Relaxed structures: P63/mmc Tl(10-10) on I4/mcm Ta5Si3(211)

8 cells of Tl(10-10) on 2 of Ta5Si3(211), with [1-216] along [01-1]; the film is strained by +1.6% and −4.7% in the plane and +2.9% along its normal. The learned potential PET-MAD placed the film on the substrate, for up to three pairs of terminations. DFT then relaxed up to 6 Å on each side of the interface, with the rest of the substrate held and the rest of the film rigid, and the same atoms of each slab alone.

The interface (Si48Ta80Tl64), relaxed in r2SCAN+rVV10:
192
Lattice="-4.8788 10.0356 0 -10.0617 -10.0356 0 0 0 38.4" pbc="T T F"
Si -9.983 -6.541 6.925
Si -7.391 3.495 6.925
Ta -13.427 -1.241 7.043
Ta -5.957 -1.241 7.043
Si -8.3 -0.057 7.042
Si -0.83 -0.057 7.042
Ta -12.244 -5.268 7.122
Ta -9.652 4.767 7.122
Si -6.981 -3.806 7.361
Si -4.39 6.229 7.361
Si -11.98 1.016 7.492
Si -4.51 1.016 7.492
Ta -9.598 -3.808 7.556
Ta -7.006 6.228 7.556
Ta -7.541 -6.432 8.014
Ta -9.562 2.111 8.037
Ta -2.091 2.111 8.037
Ta -4.949 3.604 8.014
Ta -10.491 -1.026 8.26
Ta -3.021 -1.026 8.26
Ta -9.443 -8.61 8.693
Ta -6.851 1.426 8.693
Ta -12.31 -3.203 8.9
Ta -4.839 -3.203 8.9
Ta -7.723 -1.761 9.013
Ta -5.132 8.275 9.013
Ta -10.329 -5.583 9.313
Ta -7.737 4.452 9.313
Si -12.805 -0.622 9.382
Si -5.335 -0.622 9.382
Si -10.359 4.018 9.629
Si -2.889 4.018 9.629
Ta -7.543 -4.456 10.084
Si -9.896 -3.144 10.083
Si -9.071 0.206 10.139
Si -1.6 0.206 10.139
Ta -4.951 5.58 10.084
Si -7.305 6.891 10.083
Ta -11.403 1.415 10.175
Ta -3.933 1.415 10.175
Si -8.58 -7.059 10.655
Si -5.989 2.976 10.655
Ta -11.181 -7.376 10.972
Si -13.636 -2.375 11.011
Si -6.166 -2.375 11.011
Ta -8.589 2.659 10.972
Ta -11.255 -1.297 11.364
Ta -3.785 -1.297 11.364
Ta -14.191 0.195 11.397
Ta -6.721 0.195 11.397
Ta -12.118 -4.435 11.598
Ta -4.647 -4.435 11.598
Ta -8.556 -1.996 12.046
Ta -5.964 8.039 12.046
Ta -11.392 3.42 12.247
Ta -3.922 3.42 12.247
Ta -9.419 -5.126 12.265
Ta -6.828 4.909 12.265
Si -7.038 -4.065 12.649
Ta -9.478 0.953 12.649
Ta -2.007 0.953 12.649
Si -4.447 5.971 12.649
Si -12.094 0.664 12.932
Si -4.624 0.664 12.932
Ta -9.291 -7.827 13.435
Ta -6.699 2.208 13.435
Si -11.637 -6.603 13.472
Si -10.773 -3.232 13.498
Si -3.303 -3.232 13.498
Ta -13.12 -2.008 13.535
Ta -5.65 -2.008 13.535
Si -9.046 3.433 13.472
Si -7.725 -0.464 14.038
Si -5.133 9.571 14.038
Si -7.902 -5.774 14.318
Ta -10.342 -0.769 14.317
Ta -2.876 -0.77 14.318
Si -5.306 4.264 14.316
Ta -5.507 -4.709 14.714
Ta -8.411 -3.209 14.709
Ta -2.911 5.322 14.716
Ta -5.821 6.824 14.714
Ta -3.782 2.207 14.943
Ta -11.256 2.2 14.951
Ta -10.286 -5.415 15.413
Ta -7.687 4.629 15.402
Ta -13.112 0.024 15.563
Ta -5.64 0.023 15.575
Ta -8.523 1.505 15.623
Ta -1.064 1.51 15.621
Si -8.762 -7.472 15.975
Ta -11.217 -2.493 16.032
Ta -3.747 -2.491 16.035
Si -6.168 2.568 15.969
Si -6.343 -2.78 16.316
Si -3.748 7.257 16.315
Ta -8.354 -1.149 16.745
Ta -5.759 8.882 16.74
Si -10.764 -0.001 16.784
Si -3.274 0 16.787
Si -9.86 3.443 16.83
Ta -7.339 -5.394 16.877
Si -2.398 3.437 16.862
Ta -4.749 4.654 16.873
Si -9.396 -3.796 17.278
Si -6.798 6.243 17.287
Si -9.561 -9.167 17.754
Ta -12.129 -4.174 17.845
Ta -4.659 -4.182 17.826
Si -6.941 0.886 17.788
Ta -4.596 1.972 17.94
Ta -10.099 -6.674 18.046
Ta -12.102 1.975 17.987
Ta -7.502 3.405 18.03
Ta -12.894 -1.158 18.178
Ta -5.435 -1.189 18.201
Ta -9.341 1.23 18.554
Ta -1.882 1.233 18.61
Ta -2.682 -1.854 18.824
Ta -10.136 -1.844 18.816
Ta -7.396 -3.353 18.855
Ta -4.784 6.68 18.872
Si -7.953 -5.972 19.423
Si -7.807 -0.811 19.411
Ta -10.301 3.792 19.407
Ta -2.854 3.807 19.445
Si -5.386 4.004 19.392
Si -5.205 9.205 19.379
Tl -10.252 -4.637 20.178
Tl -7.684 5.563 20.288
Tl -4.124 0.221 20.515
Tl -5.284 -2.892 20.843
Tl -12.457 -2.422 20.772
Tl -8.805 -8.689 20.879
Tl -10.766 0.503 21.063
Tl -8.071 2.541 21.079
Tl -1.625 1.952 21.545
Tl -4.72 5.783 21.704
Tl -9.063 -2.43 21.963
Tl -1.698 -1.623 21.982
Tl -6.346 -5.862 22.185
Tl -6.791 -0.046 22.178
Tl -4.861 2.682 22.209
Tl -11.923 -5.068 22.705
Tl -7.36 4.467 23.636
Tl -12.095 -0.923 23.705
Tl -5.77 -2.532 24.03
Tl -9.479 1.579 24.014
Tl -3.454 0.267 24.147
Tl -8.511 -4.84 24.171
Tl -10.768 -7.446 24.443
Tl -4.508 6.482 24.611
Tl -5.039 9.625 25.149
Tl -8.713 -1.369 25.173
Tl -12.52 2.083 25.166
Tl -6.394 1.255 25.308
Tl -3.864 3.434 25.302
Tl -7.641 7.279 25.312
Tl -11.217 -3.592 25.354
Tl -10.16 4.598 25.366
Tl -9.81 -6.099 27.356
Tl -7.295 -3.591 27.356
Tl -13.507 -2.336 27.356
Tl -4.779 -1.082 27.356
Tl -10.992 0.173 27.356
Tl -2.264 1.427 27.356
Tl -8.476 2.682 27.356
Tl -5.961 5.191 27.356
Tl -10.391 -2.954 28.392
Tl -7.876 -0.445 28.392
Tl -14.088 0.81 28.392
Tl -5.36 2.064 28.392
Tl -11.573 3.319 28.392
Tl -2.845 4.573 28.392
Tl -9.057 5.828 28.392
Tl -6.542 8.336 28.392
Tl -11.068 -7.361 30.455
Tl -8.553 -4.852 30.455
Tl -6.037 -2.343 30.455
Tl -12.25 -1.089 30.455
Tl -3.522 0.166 30.455
Tl -9.734 1.42 30.455
Tl -7.219 3.929 30.455
Tl -4.703 6.438 30.455
Tl -11.653 -4.22 31.485
Tl -9.137 -1.711 31.485
Tl -6.622 0.798 31.485
Tl -12.835 2.052 31.485
Tl -4.107 3.307 31.485
Tl -10.319 4.561 31.485
Tl -7.804 7.07 31.485
Tl -5.288 9.579 31.485

The strained slab of P63/mmc Tl(10-10) alone (Tl64), relaxed in r2SCAN+rVV10:
64
Lattice="-4.8788 10.0356 0 -10.0617 -10.0356 0 0 0 24" pbc="T T F"
Tl -9.233 -5.652 6.912
Tl -6.718 -3.141 6.91
Tl -12.93 -1.89 6.912
Tl -4.201 -0.633 6.91
Tl -10.415 0.62 6.911
Tl -1.684 1.874 6.91
Tl -7.899 3.129 6.91
Tl -5.384 5.638 6.91
Tl -12.34 -5.038 7.873
Tl -9.824 -2.527 7.873
Tl -7.308 -0.017 7.874
Tl -13.52 1.236 7.873
Tl -4.792 2.491 7.873
Tl -11.005 3.746 7.872
Tl -8.49 6.255 7.873
Tl -5.974 8.763 7.874
Tl -10.543 -7.01 9.923
Tl -8.027 -4.499 9.923
Tl -5.512 -1.991 9.923
Tl -11.725 -0.737 9.924
Tl -2.997 0.517 9.923
Tl -9.21 1.773 9.922
Tl -6.694 4.281 9.922
Tl -4.178 6.788 9.923
Tl -11.139 -3.874 10.952
Tl -8.624 -1.363 10.952
Tl -14.837 -0.11 10.952
Tl -6.109 1.146 10.952
Tl -12.321 2.4 10.952
Tl -3.593 3.653 10.952
Tl -9.806 4.908 10.952
Tl -7.29 7.417 10.952
Tl -9.95 -6.327 13.08
Tl -7.435 -3.818 13.08
Tl -13.647 -2.564 13.08
Tl -4.919 -1.309 13.08
Tl -11.132 -0.055 13.08
Tl -2.404 1.2 13.08
Tl -8.617 2.454 13.08
Tl -6.101 4.963 13.08
Tl -10.531 -3.181 14.117
Tl -8.016 -0.672 14.117
Tl -14.228 0.582 14.117
Tl -5.5 1.837 14.117
Tl -11.713 3.091 14.117
Tl -2.985 4.345 14.117
Tl -9.197 5.6 14.117
Tl -6.682 8.109 14.117
Tl -11.208 -7.589 16.179
Tl -8.693 -5.08 16.179
Tl -6.177 -2.571 16.179
Tl -12.39 -1.317 16.179
Tl -3.662 -0.062 16.179
Tl -9.874 1.192 16.179
Tl -7.359 3.701 16.179
Tl -4.843 6.21 16.179
Tl -11.793 -4.448 17.209
Tl -9.277 -1.939 17.209
Tl -6.762 0.57 17.209
Tl -12.975 1.825 17.209
Tl -4.247 3.079 17.209
Tl -10.459 4.333 17.209
Tl -7.944 6.842 17.209
Tl -5.428 9.351 17.209

The interface (Si48Ta80Tl64), relaxed in r2SCAN+rVV10:
192
Lattice="-4.8788 10.0356 0 -10.0617 -10.0356 0 0 0 38.4" pbc="T T F"
Si -10.003 -6.636 6.749
Si -7.412 3.4 6.749
Ta -12.26 -5.321 6.917
Ta -9.669 4.715 6.917
Si -6.982 -3.888 7.264
Si -11.892 1.016 7.322
Si -4.422 1.016 7.322
Si -4.391 6.148 7.264
Ta -9.565 -3.824 7.364
Ta -6.974 6.212 7.364
Ta -7.558 -6.479 7.851
Ta -9.572 2.12 7.888
Ta -2.101 2.12 7.888
Ta -4.967 3.557 7.851
Ta -10.423 -1.073 8.128
Ta -2.953 -1.073 8.128
Ta -9.46 -8.614 8.533
Ta -6.868 1.421 8.533
Ta -12.288 -3.256 8.691
Ta -4.818 -3.256 8.691
Ta -7.738 -1.801 8.746
Ta -5.147 8.235 8.746
Si -12.838 -0.683 8.904
Si -5.368 -0.683 8.904
Ta -10.34 -5.599 9.11
Ta -7.748 4.437 9.11
Si -10.382 4.019 9.448
Si -2.912 4.019 9.448
Ta -7.577 -4.466 9.905
Si -9.901 -3.156 9.881
Si -9.029 0.218 9.9
Si -1.559 0.218 9.9
Ta -4.986 5.569 9.905
Si -7.31 6.88 9.881
Ta -11.438 1.365 9.988
Ta -3.968 1.365 9.988
Si -8.586 -7.065 10.452
Si -5.995 2.971 10.452
Ta -11.181 -7.378 10.761
Si -13.651 -2.372 10.758
Si -6.181 -2.372 10.758
Ta -8.589 2.657 10.761
Ta -11.288 -1.295 11.113
Ta -3.818 -1.296 11.113
Ta -14.144 0.175 11.144
Ta -6.674 0.175 11.144
Ta -12.127 -4.428 11.384
Ta -4.657 -4.428 11.384
Ta -8.559 -1.995 11.82
Ta -5.967 8.041 11.82
Ta -11.4 3.407 12.041
Ta -3.929 3.407 12.041
Ta -9.423 -5.124 12.056
Ta -6.832 4.911 12.056
Si -7.038 -4.065 12.425
Ta -9.478 0.953 12.425
Ta -2.007 0.953 12.425
Si -4.447 5.971 12.425
Si -12.094 0.664 12.708
Si -4.624 0.664 12.708
Ta -9.291 -7.827 13.211
Si -11.637 -6.603 13.248
Ta -6.699 2.208 13.211
Si -9.046 3.433 13.248
Si -10.773 -3.232 13.274
Si -3.303 -3.232 13.274
Ta -13.12 -2.008 13.311
Ta -5.65 -2.008 13.311
Si -7.725 -0.464 13.814
Si -5.133 9.571 13.814
Si -7.902 -5.771 14.097
Ta -10.341 -0.753 14.097
Ta -2.871 -0.753 14.097
Si -5.311 4.265 14.097
Ta -5.516 -4.715 14.475
Ta -8.423 -3.217 14.499
Ta -2.925 5.322 14.484
Ta -5.825 6.825 14.495
Ta -11.267 2.195 14.719
Ta -3.798 2.201 14.722
Ta -10.284 -5.403 15.166
Ta -7.687 4.635 15.162
Ta -13.143 0.037 15.366
Ta -5.673 0.032 15.355
Ta -8.54 1.486 15.404
Ta -1.067 1.493 15.405
Si -6.18 2.578 15.747
Si -8.771 -7.453 15.757
Ta -11.219 -2.482 15.795
Ta -3.746 -2.484 15.785
Si -6.346 -2.783 16.075
Si -3.758 7.254 16.093
Ta -8.365 -1.161 16.534
Ta -5.771 8.885 16.531
Ta -7.337 -5.371 16.628
Si -10.773 0.018 16.581
Si -3.314 0.011 16.566
Si -9.895 3.36 16.641
Ta -4.738 4.67 16.632
Si -2.421 3.37 16.651
Si -6.839 6.186 17.143
Si -9.446 -3.858 17.15
Ta -4.604 -4.255 17.46
Ta -12.081 -4.25 17.49
Si -9.57 -9.133 17.596
Si -6.983 0.883 17.585
Ta -4.639 2.027 17.746
Ta -10.105 -6.583 17.849
Ta -12.104 2.035 17.757
Ta -7.516 3.431 17.819
Ta -12.95 -1.207 17.983
Ta -5.492 -1.232 17.975
Ta -9.381 1.23 18.414
Ta -1.931 1.225 18.376
Ta -7.386 -3.333 18.718
Ta -10.235 -1.909 18.66
Ta -2.783 -1.918 18.655
Ta -4.795 6.701 18.744
Si -7.977 -5.903 19.238
Si -7.885 -0.808 19.196
Ta -2.813 3.933 19.242
Ta -10.275 3.953 19.219
Si -5.395 4.107 19.189
Si -5.313 9.247 19.17
Ta -10.158 -4.518 19.796
Si -4.945 -3.176 19.755
Si -12.394 -3.137 19.776
Ta -7.584 5.536 19.763
Tl -4.247 0.264 20.216
Tl -11.652 0.324 20.285
Tl -10.747 -7.801 20.776
Tl -7.959 2.551 20.777
Tl -2.361 -1.896 21.701
Tl -14.031 -1.794 21.696
Tl -7.037 -3.315 21.783
Tl -9.996 -2.057 21.777
Tl -11.151 2.999 21.912
Tl -5.473 5.379 21.867
Tl -6.725 -0.077 21.992
Tl -3.833 2.552 22.028
Tl -12.188 -4.779 22.213
Tl -9.178 -5.602 22.371
Tl -8.936 5.297 22.419
Tl -13.502 1.06 22.721
Tl -9.478 0.844 23.674
Tl -6.689 3.073 23.779
Tl -3.249 -0.081 24.131
Tl -10.94 -7.609 24.435
Tl -11.877 -1.49 24.371
Tl -5.409 -2.587 24.463
Tl -4.059 6.041 24.629
Tl -7.542 -5.207 24.83
Tl -8.662 -2.054 25.247
Tl -9.46 3.886 25.311
Tl -7.256 6.525 25.322
Tl -5.025 9.176 25.318
Tl -10.898 -4.535 25.419
Tl -6.368 0.35 25.484
Tl -3.854 2.865 25.512
Tl -12.175 1.635 25.566
Tl -9.004 -6.286 27.535
Tl -6.488 -3.777 27.535
Tl -12.701 -2.522 27.535
Tl -3.973 -1.268 27.535
Tl -10.185 -0.013 27.535
Tl -1.457 1.241 27.535
Tl -7.67 2.495 27.535
Tl -5.154 5.004 27.535
Tl -12.1 -5.649 28.572
Tl -9.584 -3.14 28.572
Tl -7.069 -0.631 28.572
Tl -13.281 0.624 28.572
Tl -4.554 1.878 28.572
Tl -10.766 3.132 28.572
Tl -8.251 5.641 28.572
Tl -5.735 8.15 28.572
Tl -10.261 -7.547 30.634
Tl -7.746 -5.039 30.634
Tl -5.231 -2.53 30.634
Tl -11.443 -1.275 30.634
Tl -2.715 -0.021 30.634
Tl -8.928 1.234 30.634
Tl -6.412 3.743 30.634
Tl -3.897 6.251 30.634
Tl -10.846 -4.406 31.664
Tl -8.331 -1.897 31.664
Tl -14.543 -0.643 31.664
Tl -5.815 0.611 31.664
Tl -12.028 1.866 31.664
Tl -3.3 3.12 31.664
Tl -9.512 4.375 31.664
Tl -6.997 6.884 31.664

The interface (Si48Ta80Tl64), relaxed in r2SCAN+rVV10:
192
Lattice="-4.8788 10.0356 0 -10.0617 -10.0356 0 0 0 38.4" pbc="T T F"
Si -12.702 -0.514 6.911
Si -5.232 -0.514 6.911
Si -10.304 4.445 6.912
Si -2.834 4.445 6.912
Ta -7.766 -0.231 7.037
Ta -0.296 -0.231 7.037
Ta -13.383 -3.047 7.53
Ta -5.913 -3.047 7.53
Ta -10.569 -4.645 7.625
Ta -7.978 5.39 7.625
Ta -8.723 2.397 7.765
Ta -1.252 2.398 7.765
Ta -7.804 -5.24 8.179
Ta -10.536 0.129 8.238
Ta -3.066 0.129 8.238
Ta -5.213 4.796 8.179
Ta -8.628 -8.435 8.368
Ta -6.037 1.601 8.368
Ta -8.562 -2.25 8.524
Si -11.146 2.697 8.496
Si -3.675 2.697 8.496
Ta -5.97 7.786 8.524
Si -11.254 -2.567 8.973
Si -3.783 -2.567 8.973
Ta -13.34 -1.063 9.51
Ta -5.87 -1.063 9.51
Si -8.217 0.172 9.532
Si -0.747 0.172 9.532
Si -9.916 -6.442 9.572
Ta -12.325 -5.272 9.583
Si -7.325 3.593 9.572
Ta -9.733 4.763 9.583
Si -6.884 -3.643 10.042
Si -4.292 6.392 10.042
Ta -9.477 -3.937 10.311
Si -11.912 1.025 10.331
Si -4.442 1.025 10.331
Ta -6.886 6.098 10.311
Ta -7.543 -6.46 10.745
Ta -9.562 2.104 10.701
Ta -2.091 2.104 10.701
Ta -4.951 3.575 10.745
Ta -10.406 -1.026 10.939
Ta -2.935 -1.026 10.939
Ta -9.424 -8.63 11.406
Ta -6.833 1.406 11.406
Ta -12.266 -3.208 11.61
Ta -4.796 -3.208 11.61
Ta -7.713 -1.717 11.643
Ta -5.121 8.319 11.643
Ta -10.345 -5.656 12.026
Si -12.785 -0.658 12.027
Si -5.315 -0.658 12.027
Ta -7.753 4.38 12.026
Si -10.367 4.076 12.286
Si -2.897 4.076 12.286
Ta -7.563 -4.416 12.79
Si -9.91 -3.191 12.826
Ta -4.972 5.62 12.79
Si -7.318 6.844 12.826
Si -9.046 0.18 12.853
Si -1.576 0.18 12.853
Ta -11.392 1.404 12.889
Ta -3.922 1.404 12.889
Si -8.588 -7.088 13.393
Si -5.997 2.948 13.393
Ta -11.205 -7.376 13.676
Si -13.645 -2.359 13.676
Si -6.174 -2.359 13.676
Ta -8.614 2.659 13.676
Ta -11.264 -1.297 14.059
Ta -3.793 -1.297 14.059
Ta -14.169 0.192 14.078
Ta -6.699 0.192 14.078
Ta -12.131 -4.406 14.275
Ta -4.665 -4.41 14.283
Ta -5.973 8.051 14.746
Ta -8.557 -1.993 14.755
Ta -11.364 3.437 14.923
Ta -3.897 3.438 14.91
Ta -9.414 -5.12 14.993
Ta -6.83 4.92 14.997
Si -7.046 -4.046 15.335
Si -4.463 5.991 15.325
Ta -9.479 0.933 15.375
Ta -2.028 0.942 15.356
Si -12.101 0.636 15.656
Si -4.638 0.644 15.658
Ta -9.269 -7.805 16.115
Ta -6.673 2.225 16.129
Si -11.623 -6.624 16.169
Si -10.775 -3.266 16.242
Si -3.311 -3.259 16.245
Ta -13.115 -1.971 16.224
Ta -5.633 -1.965 16.232
Si -9.023 3.409 16.198
Si -5.138 9.62 16.721
Si -7.723 -0.459 16.755
Si -7.854 -5.797 17.003
Ta -10.354 -0.839 17.03
Ta -2.885 -0.828 17.031
Si -5.28 4.253 16.987
Ta -5.471 -4.654 17.331
Ta -2.894 5.36 17.298
Ta -5.828 6.832 17.428
Ta -8.397 -3.235 17.453
Ta -11.245 2.164 17.618
Ta -3.783 2.207 17.603
Ta -10.208 -5.392 18.035
Ta -7.599 4.676 18.102
Ta -13.157 0.011 18.314
Ta -5.649 0.04 18.312
Ta -8.502 1.461 18.309
Ta -1.059 1.539 18.273
Si -8.697 -7.453 18.746
Ta -11.222 -2.576 18.787
Si -6.254 -2.569 18.839
Ta -3.648 -2.561 18.823
Si -6.102 2.592 18.779
Si -3.714 7.405 18.831
Si -9.741 3.597 19.153
Si -2.31 3.673 19.234
Ta -5.826 9.002 19.337
Ta -7.228 -5.293 19.425
Ta -8.484 -1.2 19.388
Si -10.735 0.102 19.383
Si -3.234 0.187 19.352
Ta -4.654 4.775 19.397
Tl -9.552 -3.914 20.591
Tl -6.326 6.657 20.907
Tl -4.647 -4.423 20.993
Tl -11.56 2.184 21.208
Tl -13.678 -0.271 21.319
Tl -10.06 -6.895 21.369
Tl -5.231 0.843 21.414
Tl -8.474 1.063 21.527
Tl -6.842 3.744 21.619
Tl -12.852 -3.472 21.666
Tl -6.985 -2.001 21.852
Tl -1.792 0.626 21.904
Tl -3.526 3.558 21.905
Tl -10.484 -1.358 22.196
Tl -3.724 -1.835 22.503
Tl -7.428 -5.08 22.593
Tl -9.649 3.254 23.926
Tl -4.909 8.171 23.86
Tl -12.371 0.684 24.142
Tl -11.111 -5.493 24.179
Tl -7.312 5.734 24.265
Tl -6.203 -0.38 24.507
Tl -3.573 1.891 24.493
Tl -8.769 -2.95 24.608
Tl -10.537 -8.772 25.246
Tl -4.182 5.15 25.227
Tl -5.539 -3.664 25.261
Tl -11.932 -2.424 25.327
Tl -9.304 0.229 25.29
Tl -6.657 2.727 25.311
Tl -8.114 -6.384 25.395
Tl -2.948 -1.176 25.515
Tl -9.908 -4.314 27.405
Tl -7.392 -1.805 27.405
Tl -13.605 -0.551 27.405
Tl -4.877 0.704 27.405
Tl -11.089 1.958 27.405
Tl -2.361 3.213 27.405
Tl -8.574 4.467 27.405
Tl -6.058 6.976 27.405
Tl -9.307 -7.44 28.442
Tl -6.792 -4.931 28.442
Tl -13.004 -3.677 28.442
Tl -4.276 -2.422 28.442
Tl -10.489 -1.168 28.442
Tl -1.761 0.086 28.442
Tl -7.973 1.341 28.442
Tl -5.458 3.85 28.442
Tl -11.165 -5.576 30.504
Tl -8.65 -3.067 30.504
Tl -6.135 -0.558 30.504
Tl -12.347 0.697 30.504
Tl -3.619 1.951 30.504
Tl -9.832 3.205 30.504
Tl -7.316 5.714 30.504
Tl -4.801 8.223 30.504
Tl -10.569 -8.707 31.534
Tl -8.053 -6.198 31.534
Tl -5.538 -3.689 31.534
Tl -11.75 -2.434 31.534
Tl -3.022 -1.18 31.534
Tl -9.235 0.074 31.534
Tl -6.72 2.583 31.534
Tl -4.204 5.092 31.534
